Relaxed structures from a DFT study of the Σ3 (77-2)/(1 1 10)[1-10] asymmetric tilt grain boundary in bcc Ta

They can include metastable forms and reference structures, such as a clean host or a free molecule. Learned potentials proposed many of the starting structures, and made any amorphous part.

One form of the boundary (Ta81), relaxed in r2SCAN:
81
Lattice="4.6737 0 0 0 11.8006 -0.0039 2.3369 1.5885 26.7421" pbc="T T T"
Ta 1.168 0.789 0.192
Ta 3.505 2.407 0.485
Ta 1.168 4.05 0.814
Ta 3.505 5.651 1.154
Ta 1.168 7.283 1.443
Ta 3.505 8.938 1.797
Ta 1.168 10.523 2.14
Ta 3.505 0.344 2.474
Ta 1.168 1.981 2.801
Ta 3.505 3.522 3.079
Ta 1.168 5.185 3.442
Ta 3.505 6.895 3.689
Ta 1.168 8.377 4.059
Ta 3.505 10.034 4.459
Ta 1.168 11.789 4.671
Ta 3.505 1.431 5.238
Ta 3.505 4.965 5.432
Ta 1.168 3.137 5.466
Ta 3.505 7.983 6.437
Ta 1.168 9.872 6.393
Ta 1.168 5.983 6.584
Ta 1.168 1.096 7.413
Ta 3.505 3.3 7.35
Ta 3.505 10.721 7.661
Ta 1.168 8.2 8.314
Ta 3.505 6.002 8.437
Ta 1.168 3.709 8.774
Ta 3.505 1.321 9.134
Ta 1.168 10.863 9.386
Ta 3.505 8.562 9.782
Ta 1.168 6.195 10.127
Ta 3.505 3.91 10.411
Ta 1.168 1.589 10.718
Ta 3.505 11.081 11.068
Ta 1.168 8.782 11.411
Ta 3.505 6.464 11.733
Ta 1.168 4.113 12.074
Ta 3.505 1.819 12.391
Ta 1.168 11.342 12.688
Ta 3.505 8.998 13.061
Ta 1.168 6.69 13.371
Ta 3.505 4.382 13.681
Ta 5.842 2.038 14.054
Ta 3.505 11.561 14.352
Ta 5.842 9.267 14.669
Ta 3.505 6.917 15.009
Ta 5.842 4.598 15.331
Ta 3.505 2.3 15.675
Ta 5.842 11.791 16.024
Ta 3.505 9.471 16.332
Ta 5.842 7.185 16.615
Ta 3.505 4.819 16.961
Ta 5.842 2.517 17.357
Ta 3.505 12.059 17.608
Ta 5.842 9.672 17.968
Ta 3.505 7.378 18.305
Ta 5.842 5.181 18.429
Ta 3.505 2.66 19.081
Ta 5.842 12.284 19.33
Ta 3.505 10.081 19.393
Ta 5.842 7.397 20.159
Ta 5.842 3.509 20.35
Ta 3.505 5.397 20.306
Ta 3.505 8.415 21.311
Ta 5.842 10.243 21.277
Ta 3.505 11.95 21.504
Ta 5.842 1.591 22.072
Ta 3.505 3.346 22.284
Ta 5.842 5.003 22.684
Ta 3.505 6.485 23.054
Ta 5.842 8.195 23.3
Ta 3.505 9.858 23.664
Ta 5.842 11.399 23.942
Ta 3.505 13.036 24.269
Ta 5.842 2.858 24.603
Ta 3.505 4.442 24.946
Ta 5.842 6.097 25.299
Ta 3.505 7.729 25.589
Ta 5.842 9.331 25.929
Ta 3.505 10.973 26.257
Ta 5.842 12.592 26.55

One form of the boundary (Ta160), relaxed in r2SCAN:
160
Lattice="9.3474 0 0.009 0 11.8006 -0.0041 -2.361 -2.1372 26.439" pbc="T T T"
Ta 2.337 11.784 0.094
Ta 0.006 1.61 0.297
Ta 4.668 1.61 0.298
Ta 7.011 3.263 0.617
Ta 2.338 3.24 0.676
Ta 0.002 4.858 0.941
Ta 4.672 4.858 0.941
Ta 2.337 6.487 1.329
Ta 7.011 6.485 1.325
Ta 0.001 8.127 1.643
Ta 4.673 8.127 1.643
Ta 7.011 9.687 1.885
Ta 2.337 9.681 2.087
Ta 0.02 11.336 2.325
Ta 4.655 11.336 2.325
Ta 7.011 1.239 2.504
Ta 2.338 1.108 2.689
Ta 0.03 2.704 2.869
Ta 4.645 2.705 2.871
Ta 2.338 4.38 3.282
Ta 7.011 4.385 3.277
Ta 0.043 6.14 3.479
Ta 4.632 6.14 3.48
Ta 7.011 7.558 4.045
Ta 2.338 7.633 4.25
Ta -0.033 9.275 4.286
Ta 4.708 9.275 4.286
Ta 7.011 11.113 4.27
Ta 2.338 10.739 4.776
Ta 0.047 0.544 5.121
Ta 4.628 0.543 5.123
Ta 2.339 2.323 5.237
Ta 7.012 2.345 5.231
Ta 0.006 4.212 5.183
Ta 4.67 4.213 5.186
Ta -0.047 7.236 6.159
Ta 4.723 7.235 6.16
Ta 7.01 9.461 6.184
Ta 2.337 5.239 6.354
Ta 7.012 5.045 6.459
Ta -0.01 2.563 7.107
Ta 4.684 2.563 7.111
Ta 2.337 0.401 7.221
Ta 7.013 0.387 7.185
Ta 0.221 9.984 7.257
Ta 4.452 9.982 7.258
Ta 2.336 7.729 7.654
Ta 7.012 7.488 7.861
Ta 0.02 5.279 8.147
Ta 4.655 5.278 8.149
Ta 2.337 3.028 8.528
Ta 7.012 2.954 8.549
Ta 0 0.581 8.865
Ta 4.676 0.58 8.865
Ta 7.012 10.132 9.058
Ta 2.337 10.169 9.153
Ta 0.043 7.859 9.356
Ta 4.632 7.861 9.355
Ta 7.013 5.509 9.79
Ta 2.335 5.568 9.755
Ta 0.013 3.199 10.151
Ta 4.663 3.201 10.153
Ta 2.334 0.904 10.467
Ta 7.015 0.865 10.458
Ta 0 10.351 10.745
Ta 4.674 10.355 10.746
Ta 2.334 8.063 11.058
Ta 7.015 8.075 11.06
Ta 0.011 5.773 11.397
Ta 4.663 5.78 11.387
Ta 2.334 3.438 11.774
Ta 7.015 3.43 11.771
Ta 0.004 1.102 12.13
Ta 4.673 1.104 12.11
Ta 2.333 10.619 12.396
Ta 7.015 10.614 12.366
Ta 0.003 8.306 12.704
Ta 4.67 8.303 12.688
Ta 7.01 5.992 13.041
Ta 2.338 5.992 13.059
Ta 0.002 3.662 13.4
Ta 4.673 3.662 13.381
Ta 7.009 1.348 13.736
Ta 2.342 1.351 13.752
Ta 4.679 -0.965 14.044
Ta -0.003 -0.96 14.075
Ta 2.339 8.55 14.33
Ta 7.008 8.552 14.311
Ta -0.003 6.224 14.67
Ta 4.678 6.216 14.666
Ta 7.001 3.881 15.043
Ta 2.349 3.874 15.053
Ta -0.003 1.579 15.381
Ta 4.678 1.591 15.382
Ta 2.338 -0.701 15.694
Ta 7.012 -0.697 15.696
Ta -0.003 8.789 15.983
Ta 4.677 8.751 15.974
Ta 2.349 6.453 16.288
Ta 6.999 6.455 16.289
Ta -0.001 4.145 16.65
Ta 4.677 4.086 16.686
Ta 2.38 1.793 17.085
Ta 6.969 1.795 17.084
Ta 4.675 -0.515 17.288
Ta 0 -0.478 17.383
Ta 2.336 9.074 17.576
Ta 7.012 9.073 17.576
Ta 4.675 6.626 17.913
Ta -0.001 6.7 17.891
Ta 2.357 4.376 18.292
Ta 6.991 4.375 18.293
Ta -0.001 2.166 18.58
Ta 4.676 1.926 18.786
Ta 2.559 -0.328 19.183
Ta 6.791 -0.329 19.183
Ta 4.675 9.253 19.22
Ta 2.327 7.091 19.329
Ta 7.022 7.091 19.333
Ta -0.001 9.268 19.256
Ta 0 4.609 19.982
Ta 4.674 4.415 20.086
Ta 0.001 0.193 20.256
Ta 2.289 2.419 20.28
Ta 7.059 2.418 20.282
Ta 0 7.309 21.209
Ta 4.673 7.331 21.204
Ta 2.342 5.441 21.254
Ta 7.006 5.442 21.257
Ta 2.384 9.111 21.317
Ta 6.964 9.11 21.32
Ta 4.674 -1.085 21.664
Ta 0 -1.458 22.171
Ta 2.304 0.379 22.155
Ta 7.045 0.38 22.155
Ta 4.674 2.021 22.19
Ta 0.001 2.096 22.396
Ta 2.38 3.514 22.961
Ta 6.969 3.514 22.961
Ta 0.001 5.269 23.164
Ta 4.674 5.274 23.159
Ta 2.366 6.949 23.569
Ta 6.982 6.95 23.571
Ta 4.674 8.547 23.752
Ta 0.001 8.415 23.937
Ta 2.357 -1.681 24.115
Ta 6.992 -1.681 24.116
Ta 4.674 -0.027 24.354
Ta 0.001 -0.033 24.556
Ta 2.339 1.527 24.797
Ta 7.011 1.527 24.797
Ta 0.001 3.169 25.115
Ta 4.675 3.167 25.111
Ta 2.34 4.797 25.5
Ta 7.01 4.796 25.5
Ta 0.001 6.392 25.824
Ta 4.674 6.414 25.765
Ta 2.344 8.045 26.142
Ta 7.005 8.044 26.143
Ta 4.675 -2.13 26.347

One form of the boundary (Ta81), relaxed in r2SCAN:
81
Lattice="4.6737 0 0 0 11.8006 -0.0047 -2.3369 5.4319 26.7917" pbc="T T T"
Ta 2.337 0 0
Ta 0 1.625 0.342
Ta 2.337 3.247 0.701
Ta 0 4.846 1.008
Ta 2.337 6.459 1.291
Ta 0 8.079 1.608
Ta 2.337 9.705 1.892
Ta 0 11.363 2.289
Ta 2.337 1.209 2.615
Ta 0 2.774 3.03
Ta 2.337 4.392 3.352
Ta 0 5.96 3.634
Ta 2.337 7.548 3.831
Ta 0 9.253 4.189
Ta 2.337 11 4.394
Ta 0 12.47 5.082
Ta 2.337 2.343 5.257
Ta 0 3.839 5.754
Ta 2.337 5.463 6.024
Ta 2.337 9.102 6.103
Ta 0 7.249 6.152
Ta 2.337 12.164 7.018
Ta 0 10.176 7.236
Ta 2.337 7.5 8.032
Ta 2.337 3.256 8.053
Ta 0 5.369 8.116
Ta 0 12.822 8.426
Ta 2.337 10.314 8.985
Ta 0 8.028 9.412
Ta 2.337 5.574 9.793
Ta 0 3.395 9.951
Ta 2.337 12.953 10.09
Ta 0 10.629 10.551
Ta 2.337 8.258 11
Ta 0 5.914 11.365
Ta 2.337 3.586 11.629
Ta 0 13.145 11.82
Ta 2.337 10.855 12.159
Ta 0 8.492 12.603
Ta 2.337 6.131 13.002
Ta 0 3.86 13.278
Ta 2.337 13.362 13.516
Ta 0 11.09 13.792
Ta 2.337 8.729 14.191
Ta 0 6.366 14.635
Ta 2.337 4.076 14.974
Ta 0 13.636 15.165
Ta 2.337 11.308 15.429
Ta 0 8.963 15.794
Ta 2.337 6.593 16.243
Ta 0 4.269 16.704
Ta 2.337 13.826 16.843
Ta 0 11.648 17.001
Ta 2.337 9.193 17.382
Ta 0 6.908 17.809
Ta 2.337 4.4 18.367
Ta 2.337 11.853 18.678
Ta 0 13.966 18.74
Ta 0 9.722 18.762
Ta 2.337 7.046 19.558
Ta 0 5.058 19.776
Ta 2.337 9.973 20.642
Ta 0 8.12 20.691
Ta 0 11.758 20.77
Ta 2.337 13.382 21.04
Ta 0 14.879 21.537
Ta 2.337 4.752 21.712
Ta 0 6.222 22.4
Ta 2.337 7.969 22.604
Ta 0 9.674 22.963
Ta 2.337 11.262 23.16
Ta 0 12.829 23.442
Ta 2.337 14.447 23.764
Ta 0 16.013 24.179
Ta 2.337 5.859 24.504
Ta 0 7.517 24.902
Ta 2.337 9.143 25.186
Ta 0 10.763 25.503
Ta 2.337 12.375 25.785
Ta 0 13.975 26.092
Ta 2.337 15.596 26.452
